Relaxed structures: I4/m Ti4O5(001) on C2/m NbAs2(20-1)

2 cells of Ti4O5(001) on 4 of NbAs2(20-1), with [100] along [010]; the film is strained by +4.1% and +3.3% in the plane and −1.7% along its normal. The learned potential PET-MAD placed the film on the substrate, for up to three pairs of terminations. DFT then relaxed up to 6 Å on each side of the interface, with the rest of the substrate held and the rest of the film rigid, and the same atoms of each slab alone.

The interface (48 As, 24 Nb, 60 O and 48 Ti atoms), relaxed in r2SCAN+rVV10:
180
Lattice="-6.809 0 0 0 -13.7172 0 0 0 38.4" pbc="T T F"
As -6.806 -7.531 6.859
As -3.401 -7.531 6.859
As -5.104 -0.672 6.859
As -1.699 -0.672 6.859
As -6.805 -11.342 7.055
As -3.4 -11.342 7.055
As -5.103 -4.484 7.055
As -1.698 -4.484 7.055
Nb -5.107 -9.426 7.654
Nb -1.702 -9.426 7.654
Nb -3.404 -2.567 7.654
Nb 0 -2.567 7.654
Nb -6.808 -13.441 8.743
Nb -3.404 -13.441 8.743
Nb -5.106 -6.582 8.743
Nb -1.701 -6.582 8.743
As -5.107 -11.474 9.315
As -1.702 -11.474 9.315
As -3.405 -4.616 9.315
As 0 -4.616 9.315
As -6.807 -8.582 9.565
As -3.402 -8.582 9.565
As -5.105 -1.724 9.565
As -1.7 -1.724 9.565
As -5.107 -6.867 11.447
As -1.702 -6.867 11.447
As -3.405 -0.009 11.447
As 0 -0.009 11.447
As -5.107 -10.802 11.669
As -1.702 -10.802 11.669
As -3.405 -3.943 11.669
As 0 -3.943 11.669
Nb -3.405 -8.842 12.268
Nb 0 -8.842 12.268
Nb -5.107 -1.983 12.268
Nb -1.702 -1.983 12.268
Nb -5.107 -12.871 13.368
Nb -1.702 -12.871 13.368
Nb -3.405 -6.012 13.368
Nb 0 -6.012 13.368
As -3.405 -10.911 13.968
As 0 -10.911 13.968
As -5.107 -4.052 13.968
As -1.702 -4.052 13.968
As -5.109 -7.976 14.189
As -1.705 -7.976 14.188
As -6.803 -1.117 14.208
As -3.399 -1.113 14.201
As -5.09 -13.184 16.081
As -1.67 -13.167 16.07
As -3.415 -6.293 16.069
As -0.012 -6.279 16.07
As -6.785 -10.225 16.315
As -3.418 -10.19 16.282
As -5.086 -3.352 16.308
As -1.692 -3.362 16.327
Nb -5.12 -8.267 16.91
Nb -1.73 -8.259 16.91
Nb -3.364 -1.398 16.946
Nb -6.773 -1.427 16.97
Nb -6.764 -12.305 17.961
Nb -3.372 -12.225 17.959
Nb -5.104 -5.429 17.971
Nb -1.73 -5.428 17.995
As -1.631 -10.365 18.665
As -5.171 -10.367 18.769
As -3.458 -7.41 18.818
As -0.033 -7.326 18.759
As -6.784 -3.55 18.782
As -3.415 -3.521 18.76
As -4.983 -0.488 18.866
As -1.652 -0.454 18.862
Ti -2.669 -11.755 20.69
Ti -0.144 -9.856 20.761
Ti -3.684 -1.837 20.924
Ti -2.341 -4.438 20.992
Ti -0.879 -7.009 21.1
O -1.655 -8.761 21.264
Ti -3.68 -8.359 21.323
Ti -6.462 -3.26 21.273
O -2.939 -13.564 21.433
O -0.735 -11.546 21.372
O -5.791 -8.173 21.413
O -1.695 -2.587 21.376
Ti -1.081 -0.802 21.36
O -3.864 -10.49 21.451
O -2.827 -6.446 21.483
O -0.394 -5.117 21.473
O -4.376 -3.692 21.489
O -5.911 -1.34 21.489
O -3.833 -1.805 23.244
O -5.122 -12.601 23.317
Ti -4.268 -10.808 23.33
O -6.22 -10.003 23.324
Ti -5.599 -7.746 23.315
O -2.383 -4.603 23.332
O -0.93 -0.16 23.279
Ti -3.259 -13.479 23.428
Ti -0.398 -11.773 23.377
O -2.38 -11.531 23.444
O -3.704 -8.667 23.362
O -0.88 -7.033 23.389
Ti -3.255 -6.581 23.377
O -5.123 -5.77 23.433
Ti -4.339 -3.933 23.406
O -6.322 -3.15 23.376
Ti -5.65 -0.826 23.387
Ti -0.352 -5.034 23.493
O -5.752 -8.085 25.345
O -1.681 -2.352 25.34
Ti -3.639 -1.587 25.33
Ti -0.961 -0.49 25.34
O -2.888 -13.317 25.401
O -0.311 -12.142 25.38
Ti -2.189 -11.136 25.394
O -4.331 -10.51 25.375
Ti -6.573 -10.099 25.354
O -1.662 -9.219 25.379
Ti -3.663 -8.457 25.382
Ti -0.906 -7.417 25.372
O -2.825 -6.494 25.37
O -0.316 -5.289 25.445
Ti -2.202 -4.293 25.37
O -4.339 -3.637 25.406
Ti -6.615 -3.235 25.383
O -5.766 -1.212 25.368
Ti -3.122 -13.514 27.378
O -5.053 -12.719 27.378
Ti -0.146 -11.898 27.372
O -2.37 -11.461 27.396
Ti -4.473 -10.807 27.382
O -6.349 -9.86 27.422
O -3.785 -8.69 27.417
Ti -5.673 -7.761 27.381
O -0.935 -7.082 27.392
Ti -3.122 -6.655 27.378
O -5.053 -5.86 27.378
Ti -0.146 -5.04 27.372
O -2.37 -4.602 27.396
Ti -4.473 -3.948 27.382
O -6.349 -3.002 27.422
O -3.785 -1.831 27.417
Ti -5.673 -0.902 27.381
O -0.935 -0.224 27.392
O -3.028 -13.244 29.378
O -0.337 -12.142 29.36
O -4.319 -10.508 29.426
O -1.645 -9.285 29.432
O -5.792 -7.999 29.418
O -3.028 -6.386 29.378
O -0.337 -5.283 29.36
O -4.319 -3.649 29.426
O -1.645 -2.426 29.432
O -5.792 -1.14 29.418
Ti -2.218 -11.192 29.477
Ti -6.537 -10.097 29.499
Ti -3.516 -8.447 29.451
Ti -1.119 -7.336 29.481
Ti -2.218 -4.333 29.477
Ti -6.537 -3.238 29.499
Ti -3.516 -1.588 29.451
Ti -1.119 -0.477 29.481
Ti -2.886 -13.536 31.31
Ti -0.265 -11.826 31.303
Ti -4.467 -10.808 31.319
Ti -5.838 -7.762 31.314
Ti -2.886 -6.678 31.31
Ti -0.265 -4.968 31.303
Ti -4.467 -3.949 31.319
Ti -5.838 -0.903 31.314
O -5.111 -12.702 31.53
O -2.464 -11.497 31.49
O -3.905 -8.466 31.483
O -5.111 -5.843 31.53
O -2.464 -4.638 31.49
O -3.905 -1.608 31.483
O -6.244 -9.86 31.581
O -0.915 -7.066 31.562
O -6.244 -3.001 31.581
O -0.915 -0.208 31.562

The strained slab of I4/m Ti4O5(001) alone (60 O and 48 Ti atoms), relaxed in r2SCAN+rVV10:
108
Lattice="-6.809 0 0 0 -13.7172 0 0 0 24" pbc="T T F"
O -2.857 -13.223 6.774
O -1.593 -9.302 6.812
O -2.854 -6.362 6.776
O -1.602 -2.434 6.814
O -0.424 -11.958 6.88
O -4.275 -10.403 6.892
O -0.425 -5.078 6.888
O -4.279 -3.547 6.891
O -5.768 -8.086 6.977
O -5.771 -1.224 6.968
Ti -2.39 -11.242 7.065
Ti -6.318 -10.091 7.086
Ti -3.43 -8.35 7.065
Ti -1.008 -7.268 7.086
Ti -2.396 -4.378 7.066
Ti -6.304 -3.234 7.086
Ti -3.441 -1.486 7.067
Ti -0.998 -0.398 7.087
Ti -2.998 -13.441 8.862
Ti -0.039 -11.872 8.92
Ti -4.458 -10.752 8.906
Ti -5.676 -7.671 8.919
Ti -2.993 -6.583 8.865
Ti -0.039 -5.006 8.929
Ti -4.454 -3.89 8.912
Ti -5.681 -0.817 8.918
O -4.967 -12.698 8.963
O -2.321 -11.407 8.987
O -6.342 -9.805 9.021
O -3.785 -8.585 8.999
O -0.859 -7.001 9.02
O -4.964 -5.838 8.962
O -2.318 -4.548 8.989
O -6.34 -2.937 9.021
O -3.783 -1.725 9
O -0.867 -0.147 9.023
O -2.908 -13.228 10.968
O -0.357 -12.05 10.971
Ti -2.253 -11.145 11.013
O -4.279 -10.431 10.978
Ti -6.462 -10.046 11.035
O -1.59 -9.28 10.983
Ti -3.467 -8.425 11.039
O -5.738 -8.021 10.992
Ti -1.059 -7.358 11.017
O -2.902 -6.377 10.97
O -0.346 -5.205 10.976
Ti -2.234 -4.285 11.014
O -4.273 -3.57 10.982
Ti -6.469 -3.187 11.032
O -1.594 -2.414 10.983
Ti -3.473 -1.558 11.042
O -5.744 -1.16 10.995
Ti -1.068 -0.494 11.021
Ti -3.067 -13.474 12.992
O -4.997 -12.679 12.991
Ti -0.091 -11.858 12.986
O -2.314 -11.421 13.009
Ti -4.417 -10.767 12.996
O -6.293 -9.82 13.035
O -3.73 -8.65 13.031
Ti -5.617 -7.721 12.995
O -0.879 -7.042 13.006
Ti -3.067 -6.615 12.992
O -4.997 -5.82 12.991
Ti -0.091 -4.999 12.986
O -2.314 -4.562 13.009
Ti -4.417 -3.908 12.996
O -6.293 -2.962 13.035
O -3.73 -1.791 13.031
Ti -5.617 -0.862 12.995
O -0.879 -0.184 13.006
O -2.973 -13.204 14.992
O -0.281 -12.101 14.973
O -4.264 -10.468 15.039
O -1.589 -9.245 15.045
O -5.737 -7.958 15.031
O -2.973 -6.346 14.992
O -0.281 -5.243 14.973
O -4.264 -3.609 15.039
O -1.589 -2.386 15.045
O -5.737 -1.1 15.031
Ti -2.162 -11.152 15.09
Ti -6.481 -10.057 15.112
Ti -3.461 -8.407 15.064
Ti -1.063 -7.296 15.095
Ti -2.162 -4.293 15.09
Ti -6.481 -3.198 15.112
Ti -3.461 -1.548 15.064
Ti -1.063 -0.437 15.095
Ti -2.83 -13.496 16.923
Ti -0.209 -11.786 16.917
Ti -4.411 -10.768 16.932
Ti -5.783 -7.722 16.928
Ti -2.83 -6.638 16.923
Ti -0.209 -4.928 16.917
Ti -4.411 -3.909 16.932
Ti -5.783 -0.863 16.928
O -5.055 -12.662 17.144
O -2.409 -11.457 17.104
O -3.849 -8.426 17.096
O -5.055 -5.803 17.144
O -2.409 -4.598 17.104
O -3.849 -1.567 17.096
O -6.188 -9.82 17.195
O -0.86 -7.026 17.175
O -6.188 -2.961 17.195
O -0.86 -0.168 17.175
